Relaxed structures from a DFT study of HCO adsorbed on Mo(110) precovered with 1.7 (CH3)3CN per nm²

They can include metastable forms and reference structures, such as a clean host or a free molecule. Learned potentials proposed many of the starting structures, and made any amorphous part.

A slab (C13H28Mo100N3O), relaxed in rev-vdW-DF2 with the first 50 atoms held:
145
Lattice="13.6343 0 0 -4.5448 12.8545 0 0 0 25" pbc="T T F"
Mo 0 0 6
Mo 2.727 0 6
Mo 5.454 0 6
Mo 8.181 0 6
Mo 10.907 0 6
Mo -0.909 2.571 6
Mo 1.818 2.571 6
Mo 4.545 2.571 6
Mo 7.272 2.571 6
Mo 9.998 2.571 6
Mo -1.818 5.142 6
Mo 0.909 5.142 6
Mo 3.636 5.142 6
Mo 6.363 5.142 6
Mo 9.089 5.142 6
Mo -2.727 7.713 6
Mo 0 7.713 6
Mo 2.727 7.713 6
Mo 5.454 7.713 6
Mo 8.181 7.713 6
Mo -3.636 10.284 6
Mo -0.909 10.284 6
Mo 1.818 10.284 6
Mo 4.545 10.284 6
Mo 7.272 10.284 6
Mo 0.909 1.286 8.226
Mo 3.636 1.286 8.226
Mo 6.363 1.286 8.226
Mo 9.089 1.286 8.226
Mo 11.816 1.286 8.226
Mo 0 3.856 8.226
Mo 2.727 3.856 8.226
Mo 5.454 3.856 8.226
Mo 8.181 3.856 8.226
Mo 10.907 3.856 8.226
Mo -0.909 6.427 8.226
Mo 1.818 6.427 8.226
Mo 4.545 6.427 8.226
Mo 7.272 6.427 8.226
Mo 9.999 6.427 8.226
Mo -1.818 8.998 8.226
Mo 0.909 8.998 8.226
Mo 3.636 8.998 8.226
Mo 6.363 8.998 8.226
Mo 9.089 8.998 8.226
Mo -2.727 11.569 8.226
Mo 0 11.569 8.226
Mo 2.727 11.569 8.226
Mo 5.454 11.569 8.226
Mo 8.181 11.569 8.226
Mo 0.014 0.005 10.44
Mo 1.8 2.561 10.424
Mo -1.823 5.169 10.428
Mo -0.005 7.697 10.425
Mo 5.424 7.707 10.389
Mo 3.644 12.844 10.397
Mo 2.731 0.003 10.451
Mo -0.914 2.586 10.472
Mo 4.539 2.571 10.468
Mo 7.282 2.558 10.464
Mo 10.007 2.573 10.463
Mo 0.91 5.134 10.471
Mo 3.632 5.127 10.47
Mo 6.362 5.139 10.467
Mo 9.094 5.142 10.466
Mo 2.719 7.713 10.485
Mo 8.163 7.719 10.463
Mo 10.9 7.723 10.452
Mo -3.638 10.291 10.466
Mo -0.907 10.282 10.474
Mo 1.81 10.283 10.468
Mo 4.547 10.284 10.488
Mo 7.278 10.296 10.472
Mo 6.371 12.849 10.493
Mo 0.921 12.851 10.467
Mo 9.093 1.244 12.642
Mo 0.914 1.304 12.569
Mo 3.643 1.285 12.573
Mo 6.385 1.281 12.585
Mo 11.864 1.333 12.63
Mo 0.03 3.874 12.58
Mo 2.731 3.863 12.644
Mo 8.116 3.884 12.618
Mo 10.883 3.886 12.635
Mo -0.933 6.435 12.57
Mo 4.524 6.427 12.64
Mo 7.283 6.423 12.582
Mo 9.999 6.427 12.597
Mo 1.728 6.504 12.623
Mo 3.688 8.931 12.63
Mo 6.311 8.873 12.633
Mo -1.835 9.012 12.578
Mo 9.064 9.057 12.631
Mo -2.718 11.581 12.603
Mo 2.743 11.591 12.637
Mo 5.423 11.594 12.648
Mo 5.488 3.838 12.655
Mo 0.9 9 12.651
Mo -0.015 11.596 12.656
Mo 8.231 11.598 12.693
N 10.441 2.28 13.915
N 4.109 4.796 13.93
N 1.384 10.61 13.922
C 7.484 9.886 14.11
O 6.881 11.187 14.211
H 7.882 9.585 15.095
H 2.465 6.391 15.347
H 3.012 8.972 15.299
C 10.342 2.349 15.407
H 8.221 2.853 15.357
H 9.314 4.276 15.423
C 4.033 4.877 15.42
C 1.491 10.531 15.412
H 1.854 4.715 15.517
H 4.995 6.84 15.524
H 0.481 8.597 15.541
H 3.678 10.629 15.467
H 9.194 0.499 15.56
H 3.472 2.78 15.648
H 11.819 3.948 15.583
H 6.124 5.464 15.646
H 2.115 12.613 15.618
H 10.956 0.27 15.707
H 12.506 2.306 15.702
H 5.228 3.075 15.711
H -0.609 10.002 15.68
H 0.354 12.366 15.737
C 9.159 3.248 15.791
C 2.652 5.41 15.827
C 2.865 9.957 15.787
C 5.124 5.825 15.939
C 10.121 0.938 15.969
C 11.642 2.933 15.977
C 4.245 3.476 16.01
C 0.385 9.616 15.955
C 1.334 11.938 16.005
H 9.033 3.289 16.885
H 2.59 5.551 16.918
H 2.946 9.804 16.875
H 5.082 5.892 17.038
H 10.031 0.974 17.065
H 11.586 2.989 17.075
H 4.201 3.513 17.11
H 0.447 9.55 17.053
H 1.412 11.9 17.103

A slab (C13H28Mo100N3O), relaxed in rev-vdW-DF2 with the first 50 atoms held:
145
Lattice="13.6343 0 0 -4.5448 12.8545 0 0 0 25" pbc="T T F"
Mo 0 0 6
Mo 2.727 0 6
Mo 5.454 0 6
Mo 8.181 0 6
Mo 10.907 0 6
Mo -0.909 2.571 6
Mo 1.818 2.571 6
Mo 4.545 2.571 6
Mo 7.272 2.571 6
Mo 9.998 2.571 6
Mo -1.818 5.142 6
Mo 0.909 5.142 6
Mo 3.636 5.142 6
Mo 6.363 5.142 6
Mo 9.089 5.142 6
Mo -2.727 7.713 6
Mo 0 7.713 6
Mo 2.727 7.713 6
Mo 5.454 7.713 6
Mo 8.181 7.713 6
Mo -3.636 10.284 6
Mo -0.909 10.284 6
Mo 1.818 10.284 6
Mo 4.545 10.284 6
Mo 7.272 10.284 6
Mo 0.909 1.286 8.226
Mo 3.636 1.286 8.226
Mo 6.363 1.286 8.226
Mo 9.089 1.286 8.226
Mo 11.816 1.286 8.226
Mo 0 3.856 8.226
Mo 2.727 3.856 8.226
Mo 5.454 3.856 8.226
Mo 8.181 3.856 8.226
Mo 10.907 3.856 8.226
Mo -0.909 6.427 8.226
Mo 1.818 6.427 8.226
Mo 4.545 6.427 8.226
Mo 7.272 6.427 8.226
Mo 9.999 6.427 8.226
Mo -1.818 8.998 8.226
Mo 0.909 8.998 8.226
Mo 3.636 8.998 8.226
Mo 6.363 8.998 8.226
Mo 9.089 8.998 8.226
Mo -2.727 11.569 8.226
Mo 0 11.569 8.226
Mo 2.727 11.569 8.226
Mo 5.454 11.569 8.226
Mo 8.181 11.569 8.226
Mo -1.811 5.131 10.403
Mo 3.604 5.135 10.388
Mo 1.842 10.28 10.425
Mo 7.29 10.288 10.44
Mo 3.635 12.839 10.423
Mo 9.071 12.847 10.428
Mo 0.917 12.85 10.449
Mo 10.898 0.006 10.476
Mo 1.816 2.554 10.473
Mo 4.54 2.572 10.463
Mo 7.276 2.568 10.466
Mo 9.983 2.575 10.477
Mo 12.724 2.57 10.482
Mo 0.903 5.142 10.485
Mo 9.092 5.145 10.465
Mo 6.34 5.151 10.456
Mo -2.722 7.708 10.471
Mo 0 7.72 10.471
Mo 2.733 7.712 10.491
Mo 5.459 7.724 10.468
Mo 8.177 7.716 10.463
Mo -3.631 10.286 10.451
Mo -0.893 10.28 10.468
Mo 4.565 10.27 10.482
Mo -1.822 12.851 10.466
Mo 3.684 1.257 12.646
Mo 6.365 1.283 12.579
Mo 11.921 1.25 12.612
Mo 2.714 3.848 12.643
Mo 5.46 3.839 12.578
Mo -0.095 3.918 12.621
Mo 8.133 3.91 12.643
Mo 4.484 6.311 12.63
Mo -0.937 6.405 12.649
Mo 1.872 6.352 12.631
Mo 9.992 6.446 12.565
Mo 7.247 6.482 12.624
Mo 0.925 8.987 12.644
Mo 9.099 9.009 12.603
Mo -2.712 11.561 12.576
Mo 0.016 11.562 12.576
Mo 2.751 11.556 12.564
Mo 5.465 11.64 12.578
Mo 8.199 11.568 12.577
Mo 0.921 1.295 12.658
Mo 9.093 1.308 12.651
Mo 10.905 3.869 12.659
Mo -1.831 9.015 12.656
Mo 3.619 9.041 12.672
Mo 6.421 9.019 12.69
N 2.33 2.212 13.932
N 9.488 2.937 13.929
N -0.445 8.021 13.922
C 5.644 7.329 14.108
O 5.08 8.646 14.22
H 6.043 7.013 15.089
H 1.131 6.334 15.3
C 2.293 2.279 15.425
C 9.51 2.886 15.423
H 0.662 3.725 15.411
C -0.34 7.939 15.412
H 8.859 0.801 15.532
H 11.279 1.616 15.477
H 3.178 4.277 15.527
H -1.406 6.038 15.541
H 1.847 7.97 15.475
H 1.82 0.159 15.648
H 0.135 2.022 15.565
H 7.526 1.988 15.582
H 4.363 2.946 15.608
H 11.631 3.368 15.566
H 8.038 4.484 15.627
H 9.729 5.049 15.632
H 0.354 9.998 15.623
H 3.565 0.521 15.668
H -2.457 7.475 15.679
H -1.416 9.812 15.729
C 1.013 7.322 15.79
C 8.556 1.79 15.918
C 10.934 2.58 15.896
C 0.904 2.748 15.871
C 3.358 3.264 15.928
C 2.576 0.882 15.995
C 9.058 4.245 15.974
C -1.475 7.059 15.956
C -0.453 9.351 16.004
H 1.087 7.164 16.878
H 8.564 1.744 17.018
H 10.976 2.51 16.994
H 0.86 2.865 16.966
H 3.339 3.318 17.028
H 2.561 0.908 17.096
H 9.056 4.231 17.076
H -1.417 6.993 17.054
H -0.384 9.312 17.102

A slab (C13H28Mo100N3O), relaxed in rev-vdW-DF2 with the first 50 atoms held:
145
Lattice="13.6343 0 0 -4.5448 12.8545 0 0 0 25" pbc="T T F"
Mo 0 0 6
Mo 2.727 0 6
Mo 5.454 0 6
Mo 8.181 0 6
Mo 10.907 0 6
Mo -0.909 2.571 6
Mo 1.818 2.571 6
Mo 4.545 2.571 6
Mo 7.272 2.571 6
Mo 9.998 2.571 6
Mo -1.818 5.142 6
Mo 0.909 5.142 6
Mo 3.636 5.142 6
Mo 6.363 5.142 6
Mo 9.089 5.142 6
Mo -2.727 7.713 6
Mo 0 7.713 6
Mo 2.727 7.713 6
Mo 5.454 7.713 6
Mo 8.181 7.713 6
Mo -3.636 10.284 6
Mo -0.909 10.284 6
Mo 1.818 10.284 6
Mo 4.545 10.284 6
Mo 7.272 10.284 6
Mo 0.909 1.286 8.226
Mo 3.636 1.286 8.226
Mo 6.363 1.286 8.226
Mo 9.089 1.286 8.226
Mo 11.816 1.286 8.226
Mo 0 3.856 8.226
Mo 2.727 3.856 8.226
Mo 5.454 3.856 8.226
Mo 8.181 3.856 8.226
Mo 10.907 3.856 8.226
Mo -0.909 6.427 8.226
Mo 1.818 6.427 8.226
Mo 4.545 6.427 8.226
Mo 7.272 6.427 8.226
Mo 9.999 6.427 8.226
Mo -1.818 8.998 8.226
Mo 0.909 8.998 8.226
Mo 3.636 8.998 8.226
Mo 6.363 8.998 8.226
Mo 9.089 8.998 8.226
Mo -2.727 11.569 8.226
Mo 0 11.569 8.226
Mo 2.727 11.569 8.226
Mo 5.454 11.569 8.226
Mo 8.181 11.569 8.226
Mo -0.886 2.572 10.449
Mo 3.653 5.126 10.409
Mo 11.809 5.148 10.444
Mo 9.087 5.164 10.419
Mo 4.522 10.25 10.419
Mo 1.813 10.288 10.449
Mo 7.274 10.294 10.434
Mo 0.892 12.847 10.423
Mo 9.091 12.84 10.435
Mo 2.719 0 10.472
Mo 10.915 0.004 10.46
Mo 1.813 2.57 10.475
Mo 4.554 2.569 10.482
Mo 7.288 2.555 10.478
Mo 10.009 2.565 10.486
Mo 0.92 5.142 10.468
Mo 6.368 5.139 10.485
Mo -2.729 7.722 10.456
Mo -0.005 7.717 10.456
Mo 2.725 7.694 10.471
Mo 5.452 7.714 10.473
Mo 8.176 7.725 10.468
Mo -3.637 10.284 10.457
Mo -0.912 10.28 10.454
Mo 3.636 12.848 10.479
Mo 3.745 1.235 12.608
Mo -0.04 3.895 12.618
Mo 5.369 3.912 12.633
Mo 10.91 3.898 12.551
Mo 7.348 6.348 12.619
Mo -0.92 6.45 12.593
Mo 1.806 6.432 12.573
Mo 9.99 6.424 12.584
Mo -1.808 8.994 12.601
Mo 0.901 9.01 12.597
Mo 3.595 9.013 12.635
Mo 6.362 8.979 12.641
Mo 9.066 9.013 12.591
Mo 5.433 11.498 12.607
Mo -2.732 11.588 12.592
Mo 0.016 11.575 12.59
Mo 2.731 11.573 12.583
Mo 8.195 11.589 12.61
Mo 0.926 1.298 12.655
Mo 6.387 1.293 12.665
Mo 9.144 1.29 12.724
Mo 11.871 1.266 12.66
Mo 8.181 3.844 12.655
Mo 2.734 3.861 12.658
Mo 4.529 6.401 12.653
N 1.309 2.944 13.922
N 4.971 8.037 13.915
N 7.745 2.241 13.967
C 6.568 12.471 14.122
O 10.643 0.949 14.302
H 7.047 12.112 15.054
H 6.217 3.965 15.349
H 6.671 6.497 15.327
C 1.305 2.895 15.416
C 5.049 7.953 15.407
H 0.586 0.831 15.512
H 3.042 1.58 15.492
H 5.491 2.334 15.512
C 7.663 2.335 15.456
H 4.166 5.956 15.503
H 7.221 8.191 15.511
H -0.711 2.062 15.563
H 3.429 3.325 15.592
H 8.768 4.217 15.555
H -0.119 4.542 15.604
H 1.59 5.048 15.629
H 2.982 7.289 15.63
H 5.524 10.071 15.64
H 6.917 0.298 15.681
H 9.791 2.756 15.706
H 3.784 9.705 15.713
H 8.693 0.44 15.801
C 6.324 2.976 15.836
C 6.446 7.468 15.813
C 0.311 1.829 15.9
C 2.713 2.55 15.909
C 3.993 6.964 15.922
C 8.821 3.198 15.978
C 0.888 4.268 15.962
C 4.784 9.341 16.004
C 7.741 0.925 16.06
H 6.249 3.124 16.925
H 6.511 7.319 16.902
H 0.313 1.779 17
H 2.738 2.476 17.007
H 4.037 6.893 17.02
H 8.769 3.28 17.075
H 0.873 4.253 17.063
H 4.835 9.3 17.103
H 7.66 0.979 17.157

A slab (C13H28Mo100N3O), relaxed in rev-vdW-DF2 with the first 50 atoms held:
145
Lattice="13.6343 0 0 -4.5448 12.8545 0 0 0 25" pbc="T T F"
Mo 0 0 6
Mo 2.727 0 6
Mo 5.454 0 6
Mo 8.181 0 6
Mo 10.907 0 6
Mo -0.909 2.571 6
Mo 1.818 2.571 6
Mo 4.545 2.571 6
Mo 7.272 2.571 6
Mo 9.998 2.571 6
Mo -1.818 5.142 6
Mo 0.909 5.142 6
Mo 3.636 5.142 6
Mo 6.363 5.142 6
Mo 9.089 5.142 6
Mo -2.727 7.713 6
Mo 0 7.713 6
Mo 2.727 7.713 6
Mo 5.454 7.713 6
Mo 8.181 7.713 6
Mo -3.636 10.284 6
Mo -0.909 10.284 6
Mo 1.818 10.284 6
Mo 4.545 10.284 6
Mo 7.272 10.284 6
Mo 0.909 1.286 8.226
Mo 3.636 1.286 8.226
Mo 6.363 1.286 8.226
Mo 9.089 1.286 8.226
Mo 11.816 1.286 8.226
Mo 0 3.856 8.226
Mo 2.727 3.856 8.226
Mo 5.454 3.856 8.226
Mo 8.181 3.856 8.226
Mo 10.907 3.856 8.226
Mo -0.909 6.427 8.226
Mo 1.818 6.427 8.226
Mo 4.545 6.427 8.226
Mo 7.272 6.427 8.226
Mo 9.999 6.427 8.226
Mo -1.818 8.998 8.226
Mo 0.909 8.998 8.226
Mo 3.636 8.998 8.226
Mo 6.363 8.998 8.226
Mo 9.089 8.998 8.226
Mo -2.727 11.569 8.226
Mo 0 11.569 8.226
Mo 2.727 11.569 8.226
Mo 5.454 11.569 8.226
Mo 8.181 11.569 8.226
Mo -0.003 0.031 10.387
Mo -1.807 5.135 10.403
Mo 6.359 5.139 10.445
Mo 3.634 5.162 10.43
Mo 5.454 7.694 10.438
Mo 1.835 10.294 10.419
Mo 0.916 12.848 10.448
Mo 3.651 12.837 10.43
Mo 2.723 0.003 10.464
Mo -0.91 2.576 10.481
Mo 1.834 2.58 10.474
Mo 4.545 2.575 10.466
Mo 7.279 2.558 10.466
Mo 9.99 2.566 10.474
Mo 0.909 5.145 10.486
Mo 9.096 5.14 10.468
Mo -0.011 7.723 10.474
Mo 2.717 7.722 10.474
Mo 8.177 7.716 10.463
Mo 10.906 7.71 10.467
Mo -0.904 10.279 10.466
Mo 4.564 10.269 10.483
Mo 7.263 10.274 10.47
Mo 9.985 10.3 10.462
Mo 6.367 12.848 10.494
Mo 0.921 1.299 12.647
Mo 3.685 1.255 12.644
Mo 6.371 1.273 12.576
Mo 11.906 1.254 12.618
Mo 5.464 3.844 12.573
Mo -0.093 3.921 12.621
Mo 8.144 3.867 12.642
Mo 1.881 6.34 12.624
Mo 4.549 6.414 12.571
Mo 7.261 6.42 12.598
Mo 9.98 6.428 12.564
Mo 0.887 8.992 12.639
Mo 3.572 8.967 12.573
Mo 9.037 9.001 12.63
Mo -2.71 11.566 12.58
Mo 0.006 11.563 12.577
Mo 2.748 11.551 12.565
Mo 8.275 11.662 12.639
Mo 9.109 1.274 12.655
Mo 2.717 3.849 12.658
Mo 10.907 3.881 12.654
Mo -0.925 6.414 12.656
Mo 6.366 8.938 12.688
Mo -1.879 9.012 12.655
Mo 5.41 11.57 12.679
N 2.333 2.207 13.932
N 9.521 2.918 13.924
N -0.481 8.055 13.928
C 7.693 10.228 14.113
O 6.264 10.319 14.225
H 8.125 9.953 15.091
H 1.141 6.428 15.338
H 11.264 1.505 15.434
C 2.299 2.26 15.425
C 9.548 2.849 15.418
H 0.637 3.671 15.434
C -0.392 7.977 15.418
H 8.807 0.792 15.504
H 3.134 4.279 15.532
H -1.381 6.035 15.533
H 1.791 8.089 15.498
H 1.877 0.129 15.638
H 0.149 1.954 15.566
H 7.528 2.037 15.581
H 4.354 2.978 15.603
H 11.685 3.241 15.56
H 9.864 4.996 15.649
H 0.216 10.062 15.636
H 3.615 0.532 15.651
H 8.15 4.509 15.656
H -2.491 7.428 15.658
H -1.546 9.805 15.715
C 0.98 7.415 15.815
C 8.551 1.788 15.906
C 10.96 2.474 15.875
C 0.902 2.692 15.88
C 3.342 3.269 15.927
C -1.497 7.052 15.948
C 2.618 0.868 15.986
C 9.161 4.219 15.989
C -0.57 9.383 16.006
H 1.048 7.276 16.906
H 8.565 1.727 17.005
H 11.007 2.375 16.972
H 0.858 2.794 16.977
H 3.326 3.321 17.027
H -1.45 6.985 17.046
H 2.609 0.887 17.087
H 9.17 4.191 17.09
H -0.516 9.348 17.106
